Relaxed structures: Cmcm Zr3AlN(001) on Fm-3m LaH2(111)

4 cells of Zr3AlN(001) on 6 of LaH2(111), with [100] along [1-21]; the film is strained by +4.0% and +2.9% in the plane and −2.5% along its normal. The learned potential PET-MAD placed the film on the substrate, for up to three pairs of terminations. DFT then relaxed up to 6 Å on each side of the interface, with the rest of the substrate held and the rest of the film rigid, and the same atoms of each slab alone.

The interface (12 Al, 48 H, 24 La, 12 N and 36 Zr atoms), relaxed in r2SCAN+rVV10:
132
Lattice="0 6.9207 0 -11.9871 0 0 0 0 38.4" pbc="T T F"
H -7.995 2.307 6.969
H -3.999 2.307 6.969
H -0.004 2.307 6.969
H -9.993 5.767 6.969
H -5.997 5.767 6.969
H -2.001 5.767 6.969
La -9.99 3.458 7.863
La -5.995 3.458 7.863
La -1.999 3.458 7.863
La -7.993 6.918 7.863
La -3.997 6.918 7.863
La -0.001 6.918 7.863
H -9.999 1.149 8.582
H -6.003 1.149 8.582
H -2.007 1.149 8.582
H -8.001 4.609 8.582
H -4.005 4.609 8.582
H -0.009 4.609 8.582
H -7.992 0.002 10.204
H -3.996 0.002 10.204
H 0 0.002 10.204
H -9.99 3.462 10.204
H -5.994 3.462 10.204
H -1.998 3.462 10.204
La -9.987 1.153 11.053
La -5.991 1.153 11.053
La -1.996 1.153 11.053
La -11.985 4.613 11.053
La -7.989 4.613 11.053
La -3.994 4.613 11.053
H -7.991 2.307 11.871
H -3.996 2.307 11.871
H 0 2.307 11.871
H -9.989 5.767 11.871
H -5.993 5.767 11.871
H -1.998 5.767 11.871
H -9.989 1.153 13.502
H -5.993 1.153 13.502
H -1.998 1.153 13.502
H -7.991 4.614 13.502
H -3.996 4.614 13.502
H 0 4.614 13.502
La -11.951 2.308 14.316
La -8.014 2.34 14.291
La -4.002 2.269 14.336
La -9.968 5.779 14.288
La -5.987 5.798 14.322
La -2.023 5.755 14.325
H -6.016 3.479 15.015
H -7.992 0.048 15.123
H -1.978 3.422 15.103
H 0 6.893 15.093
H -9.996 3.52 15.203
H -3.992 6.88 15.228
H -11.884 2.35 16.733
H -8.007 2.525 16.701
H -9.915 5.877 16.697
H -4.071 2.014 16.823
H -1.939 5.605 16.772
H -6.045 5.872 16.766
La -5.935 3.506 17.432
La -11.854 0.031 17.508
La -8.142 0.272 17.549
La -2.049 3.184 17.488
La -3.905 6.576 17.749
La -9.867 3.692 17.761
H -1.928 0.914 18.226
H -7.733 4.97 18.214
H -0.171 4.545 18.278
H -3.957 4.31 18.516
H -10.089 1.505 18.57
H -5.927 0.528 19.378
Zr -1.103 4.319 20.137
Zr -7.152 5.575 20.132
Zr -1.311 0.75 20.187
Zr -7.165 2.216 20.199
N -8.553 0.443 20.449
N -2.573 2.556 20.429
N -8.679 3.898 20.445
N -2.686 5.918 20.414
Zr -10.086 2.121 20.735
Zr -4.12 4.132 20.658
Zr -10.053 5.674 20.849
Zr -4.202 0.659 20.894
Al -11.707 0.578 22.647
Al -5.659 2.44 22.648
Al -11.697 4.013 22.622
Zr -8 0.547 22.684
Zr -2.124 2.362 22.658
Zr -8.123 4.007 22.672
Al -5.681 5.688 22.656
Zr -2.135 5.823 22.677
Zr -4.168 0.607 24.435
Zr -10.129 2.304 24.443
Zr -10.14 5.777 24.434
Zr -4.132 4.061 24.482
N -8.664 0.593 24.863
N -2.67 2.323 24.863
N -8.664 4.053 24.863
N -2.67 5.784 24.863
Zr -1.189 0.594 25.278
Zr -7.182 2.325 25.278
Zr -1.189 4.055 25.278
Zr -7.182 5.785 25.278
Al -5.603 0.594 27.03
Al -11.597 2.324 27.03
Al -5.603 4.054 27.03
Al -11.597 5.785 27.03
Zr -9.268 0.597 27.051
Zr -3.275 2.327 27.051
Zr -9.268 4.057 27.051
Zr -3.275 5.787 27.051
Zr -1.186 0.595 28.812
Zr -7.18 2.325 28.812
Zr -1.186 4.056 28.812
Zr -7.18 5.786 28.812
N -8.652 0.597 29.203
N -2.658 2.327 29.203
N -8.652 4.057 29.203
N -2.658 5.788 29.203
Zr -4.183 0.596 29.633
Zr -10.176 2.326 29.633
Zr -4.183 4.057 29.633
Zr -10.176 5.787 29.633
Zr -8.122 0.596 31.29
Zr -2.128 2.326 31.29
Zr -8.122 4.056 31.29
Zr -2.128 5.786 31.29
Al -11.703 0.593 31.449
Al -5.709 2.323 31.449
Al -11.703 4.053 31.449
Al -5.709 5.784 31.449

The strained slab of Cmcm Zr3AlN(001) alone (12 Al, 12 N and 36 Zr atoms), relaxed in r2SCAN+rVV10:
60
Lattice="0 6.9207 0 -11.9871 0 0 0 0 25.6" pbc="T T F"
Zr -1.169 0.582 7.152
Zr -7.163 2.312 7.152
Zr -1.169 4.042 7.152
Zr -7.162 5.772 7.152
N -8.561 0.583 7.385
N -2.568 2.313 7.384
N -8.561 4.043 7.385
N -2.568 5.773 7.384
Zr -4.055 0.584 7.866
Zr -10.049 2.314 7.867
Zr -4.056 4.045 7.866
Zr -10.049 5.775 7.866
Al -11.678 0.583 9.603
Al -5.683 2.313 9.603
Al -11.677 4.043 9.603
Al -5.683 5.773 9.603
Zr -8.039 0.583 9.664
Zr -2.047 2.313 9.664
Zr -8.039 4.043 9.664
Zr -2.047 5.773 9.664
Zr -4.143 0.583 11.419
Zr -10.136 2.313 11.418
Zr -4.143 4.043 11.418
Zr -10.136 5.773 11.418
N -8.657 0.582 11.84
N -2.663 2.312 11.84
N -8.657 4.042 11.84
N -2.663 5.772 11.84
Zr -1.182 0.583 12.255
Zr -7.176 2.313 12.255
Zr -1.182 4.044 12.255
Zr -7.176 5.774 12.255
Zr -9.261 0.586 14.028
Al -5.596 0.583 14.007
Al -11.59 2.313 14.007
Zr -3.268 2.316 14.028
Zr -9.261 4.046 14.028
Al -5.596 4.043 14.007
Al -11.59 5.773 14.007
Zr -3.268 5.776 14.028
Zr -1.179 0.584 15.789
Zr -7.173 2.314 15.789
Zr -1.179 4.045 15.789
Zr -7.173 5.775 15.789
N -8.645 0.586 16.18
N -2.651 2.316 16.18
N -8.645 4.046 16.18
N -2.651 5.777 16.18
Zr -4.176 0.585 16.61
Zr -10.17 2.315 16.61
Zr -4.176 4.045 16.61
Zr -10.17 5.776 16.61
Zr -8.115 0.585 18.267
Zr -2.121 2.315 18.267
Zr -8.115 4.045 18.267
Zr -2.121 5.775 18.267
Al -11.696 0.582 18.426
Al -5.702 2.312 18.426
Al -11.696 4.042 18.426
Al -5.702 5.772 18.426

The interface (12 Al, 48 H, 24 La, 12 N and 36 Zr atoms), relaxed in r2SCAN+rVV10:
132
Lattice="0 6.9207 0 -11.9871 0 0 0 0 38.4" pbc="T T F"
H -7.995 2.307 6.901
H -3.999 2.307 6.901
H -0.004 2.307 6.901
H -9.993 5.767 6.901
H -5.997 5.767 6.901
H -2.001 5.767 6.901
La -9.99 3.458 7.795
La -5.995 3.458 7.795
La -1.999 3.458 7.795
La -7.993 6.918 7.795
La -3.997 6.918 7.795
La -0.001 6.918 7.795
H -9.999 1.149 8.514
H -6.003 1.149 8.514
H -2.007 1.149 8.514
H -8.001 4.609 8.514
H -4.005 4.609 8.514
H -0.009 4.609 8.514
H -7.992 0.002 10.135
H -3.996 0.002 10.135
H 0 0.002 10.135
H -9.99 3.462 10.135
H -5.994 3.462 10.135
H -1.998 3.462 10.135
La -9.987 1.153 10.985
La -5.991 1.153 10.985
La -1.996 1.153 10.985
La -11.985 4.613 10.985
La -7.989 4.613 10.985
La -3.994 4.613 10.985
H -7.991 2.307 11.803
H -3.996 2.307 11.803
H 0 2.307 11.803
H -9.989 5.767 11.803
H -5.993 5.767 11.803
H -1.998 5.767 11.803
H -9.989 1.153 13.434
H -5.993 1.153 13.434
H -1.998 1.153 13.434
H -7.991 4.614 13.434
H -3.996 4.614 13.434
H 0 4.614 13.434
La -7.96 2.303 14.233
La -4.024 2.357 14.216
La -1.985 5.735 14.222
La -6.007 5.79 14.224
La -11.98 2.301 14.257
La -9.981 5.767 14.261
H -3.983 0.018 14.911
H -9.968 3.449 15.029
H -8.006 0.02 15.115
H -5.994 3.51 15.08
H -1.998 3.457 15.082
H -11.977 6.898 15.09
H -1.93 1.124 16.575
H -11.872 2.221 16.732
H -7.92 2.358 16.651
H -4.056 2.5 16.663
H -2.066 5.581 16.68
H -9.931 5.786 16.709
H -6.026 5.896 16.657
La -3.997 0.12 17.289
La -1.931 3.315 17.543
La -9.879 3.438 17.462
La -0.087 6.754 17.519
La -7.899 0.161 17.63
La -6.07 3.64 17.579
H -8.019 4.824 18.206
H -10.136 0.923 18.368
H -5.651 1.451 18.446
H -11.857 4.379 18.411
H -4.313 4.989 18.368
Al -2.295 0.485 20.117
Al -8.35 5.141 20.131
Al -8.344 2.306 20.219
Zr -10.467 0.317 20.388
Zr -4.839 1.93 20.351
Zr -11.03 3.893 20.35
Zr -4.649 5.404 20.363
Al -2.479 3.569 20.54
Zr -6.92 0.233 21.979
Zr -0.849 5.545 22.033
Zr -0.791 1.977 22.113
Zr -6.769 3.736 22.113
N -11.313 0.298 22.498
N -5.354 1.982 22.504
N -11.328 3.769 22.511
N -5.355 5.472 22.507
Zr -3.89 0.267 22.853
Zr -9.844 2.039 22.866
Zr -9.856 5.49 22.878
Zr -3.902 3.752 22.985
Zr -11.897 0.294 24.689
Al -8.275 0.298 24.669
Zr -5.94 1.985 24.683
Al -2.264 2.002 24.691
Al -8.269 3.743 24.692
Zr -11.916 3.757 24.68
Zr -5.947 5.501 24.693
Al -2.258 5.499 24.682
Zr -3.848 0.289 26.464
Zr -9.842 2.019 26.464
Zr -3.848 3.749 26.464
Zr -9.842 5.48 26.464
N -11.322 0.289 26.873
N -5.328 2.019 26.873
N -11.322 3.75 26.873
N -5.328 5.48 26.873
Zr -6.807 0.287 27.302
Zr -0.813 2.017 27.302
Zr -6.807 3.747 27.302
Zr -0.813 5.477 27.302
Zr -10.7 0.289 29.034
Zr -4.707 2.019 29.034
Zr -10.7 3.75 29.034
Zr -4.707 5.48 29.034
Al -2.362 0.286 29.097
Al -8.356 2.016 29.097
Al -2.362 3.746 29.097
Al -8.356 5.476 29.097
Zr -6.745 0.292 30.839
Zr -0.751 2.022 30.839
Zr -6.745 3.752 30.839
Zr -0.751 5.483 30.839
N -11.225 0.288 31.312
N -5.232 2.018 31.312
N -11.225 3.749 31.312
N -5.232 5.479 31.312
Zr -3.849 0.283 31.54
Zr -9.843 2.013 31.54
Zr -3.849 3.743 31.54
Zr -9.843 5.474 31.54

The strained slab of Cmcm Zr3AlN(001) alone (12 Al, 12 N and 36 Zr atoms), relaxed in r2SCAN+rVV10:
60
Lattice="0 6.9207 0 -11.9871 0 0 0 0 25.6" pbc="T T F"
Al -2.406 0.313 7.107
Al -8.4 2.038 7.107
Al -2.406 3.767 7.107
Al -8.4 5.502 7.107
Zr -10.806 0.31 7.297
Zr -4.812 2.04 7.297
Zr -10.804 3.77 7.298
Zr -4.811 5.501 7.298
Zr -6.839 0.31 8.944
Zr -0.845 2.04 8.944
Zr -6.839 3.771 8.943
Zr -0.846 5.5 8.943
N -11.313 0.31 9.391
N -5.32 2.04 9.391
N -11.313 3.77 9.391
N -5.32 5.5 9.391
Zr -3.862 0.31 9.811
Zr -9.855 2.04 9.811
Zr -3.862 3.77 9.811
Zr -9.856 5.5 9.811
Zr -11.914 0.309 11.574
Al -8.25 0.31 11.578
Zr -5.92 2.04 11.574
Al -2.257 2.04 11.578
Zr -11.914 3.77 11.574
Al -8.25 3.77 11.578
Zr -5.92 5.5 11.574
Al -2.257 5.5 11.578
Zr -3.845 0.31 13.345
Zr -9.839 2.04 13.345
Zr -3.845 3.771 13.345
Zr -9.839 5.501 13.345
N -11.319 0.31 13.754
N -5.325 2.041 13.754
N -11.319 3.771 13.754
N -5.325 5.501 13.754
Zr -6.804 0.308 14.183
Zr -0.81 2.038 14.183
Zr -6.804 3.768 14.183
Zr -0.81 5.498 14.183
Zr -10.698 0.31 15.915
Zr -4.704 2.04 15.915
Zr -10.698 3.771 15.915
Zr -4.704 5.501 15.915
Al -2.359 0.307 15.978
Al -8.353 2.037 15.978
Al -2.359 3.767 15.978
Al -8.353 5.497 15.978
Zr -6.742 0.313 17.72
Zr -0.749 2.043 17.72
Zr -6.742 3.774 17.72
Zr -0.749 5.504 17.72
N -11.223 0.309 18.194
N -5.229 2.039 18.194
N -11.223 3.77 18.194
N -5.229 5.5 18.194
Zr -3.846 0.304 18.421
Zr -9.84 2.034 18.421
Zr -3.846 3.765 18.421
Zr -9.84 5.495 18.421
